Relaxed structures: In0.8125Ga0.1875As0.1875Sb0.8125/In0.625Al0.375Sb on In0.625Al0.375Sb(001)

Each layer is strained to the substrate's lattice, and an alloy is one quasirandom cell.

Bulk In0.8125Ga0.1875As0.1875Sb0.8125, strained in its (001) plane (In0.8125Ga0.1875As0.1875Sb0.8125), relaxed in r2SCAN+rVV10:
{"group": "Pm", "cell": {"a": 9.038, "b": 9.038, "c": 12.672, "beta": 90.0}, "sites": [["As", "1a", 0.2618, 0, 0.6801], ["As", "1a", 0.2622, 0, 0.1834], ["As", "1b", 0.2516, 0.5, 0.1897], ["Ga", "1a", 0.4879, 0, 0.0695], ["Ga", "1a", 0.4883, 0, 0.5665], ["Ga", "1b", 0.4971, 0.5, 0.5616], ["In", "1a", 0.0115, 0, 0.0683], ["In", "1a", 0.0126, 0, 0.5662], ["In", "1b", 0.001, 0.5, 0.5605], ["In", "1b", 0.0133, 0.5, 0.0663], ["In", "1b", 0.488, 0.5, 0.0671], ["In", "2c", 0.2564, 0.2372, 0.8041], ["In", "2c", 0.2569, 0.2482, 0.302], ["In", "2c", 0.7434, 0.246, 0.3166], ["In", "2c", 0.7436, 0.2473, 0.815], ["Sb", "1a", 0.7382, 0, 0.1824], ["Sb", "1a", 0.74, 0, 0.6807], ["Sb", "1b", 0.2607, 0.5, 0.6838], ["Sb", "1b", 0.738, 0.5, 0.6837], ["Sb", "1b", 0.7495, 0.5, 0.189], ["Sb", "2c", 0.0056, 0.2483, 0.9351], ["Sb", "2c", 0.0057, 0.2467, 0.4329], ["Sb", "2c", 0.4936, 0.2378, 0.9466], ["Sb", "2c", 0.4939, 0.2486, 0.4483]]}

A superlattice of the two layers (7 Al, 5 As, 4 Ga, 37 In and 43 Sb atoms), relaxed in r2SCAN:
96
Lattice="9.0382 0 0 0 9.0382 0 0 0 38.1429" pbc="T T T"
In 0.116 0 0.852
Ga 4.391 0 0.855
In 0.104 4.519 0.922
In 4.421 4.519 0.862
As 2.371 0 2.322
Sb 6.667 0 2.279
As 2.29 4.519 2.422
Sb 6.755 4.519 2.435
In 2.329 2.239 3.829
In 2.329 6.799 3.829
In 6.713 2.202 4.007
In 6.713 6.836 4.007
Sb 0.05 2.226 5.47
Sb 0.05 6.812 5.47
Sb 4.466 2.24 5.678
Sb 4.466 6.798 5.678
In 0.005 4.519 7.079
Ga 4.495 4.519 7.099
In 0.113 0 7.157
Ga 4.41 0 7.17
As 2.365 0 8.594
Sb 6.687 0 8.601
Sb 2.354 4.519 8.639
Sb 6.669 4.519 8.642
In 2.323 2.141 10.157
In 2.323 6.898 10.157
In 6.718 2.233 10.297
In 6.718 6.805 10.297
Sb 0.052 2.231 11.8
Sb 0.052 6.808 11.8
Sb 4.462 2.144 11.965
Sb 4.462 6.894 11.965
In 0.134 4.519 13.424
In 0.097 0 13.501
Ga 4.413 0 13.53
In 4.404 4.519 13.476
As 2.362 0 14.961
Sb 6.677 0 14.965
As 2.256 4.519 15.012
Sb 6.8 4.519 14.962
In 2.3 2.252 16.445
In 2.3 6.787 16.445
In 6.75 2.264 16.613
In 6.75 6.775 16.613
Sb 0.051 2.237 18.135
Sb 0.051 6.801 18.135
Sb 4.474 2.339 18.239
Sb 4.474 6.699 18.239
In 0.04 0 19.813
In 4.489 0 19.81
In 0.039 4.519 19.769
Al 4.484 4.519 19.779
Sb 6.688 4.519 21.289
Sb 6.783 0 21.419
Sb 2.356 4.519 21.384
Sb 2.265 0 21.509
In 6.748 2.301 23.017
In 6.748 6.738 23.017
In 2.296 2.299 23.106
In 2.296 6.739 23.106
Sb 9.008 2.357 24.679
Sb 9.008 6.681 24.679
Sb 4.558 2.261 24.779
Sb 4.558 6.777 24.779
Al 4.563 0 26.241
In 8.993 0 26.235
Al 4.558 4.519 26.233
Al 8.995 4.519 26.231
Sb 2.259 4.519 27.613
Sb 2.353 0 27.723
Sb 6.774 4.519 27.775
Sb 6.682 0 27.882
In 2.293 2.299 29.327
Al 6.748 2.295 29.311
In 2.293 6.739 29.327
Al 6.748 6.744 29.311
Sb 8.943 2.275 30.823
Sb 8.943 6.763 30.823
Sb 4.619 2.366 30.926
Sb 4.619 6.673 30.926
In 4.568 0 32.467
In 8.985 0 32.457
Al 4.569 4.519 32.513
In 8.986 4.519 32.515
Sb 2.253 0 34.037
Sb 2.353 4.519 34.004
Sb 6.781 0 34.179
Sb 6.678 4.519 34.154
In 2.285 2.264 35.683
In 2.285 6.775 35.683
In 6.743 2.259 35.832
In 6.743 6.78 35.832
Sb 0.05 2.288 37.371
Sb 0.05 6.751 37.371
Sb 4.454 2.166 37.458
Sb 4.454 6.872 37.458
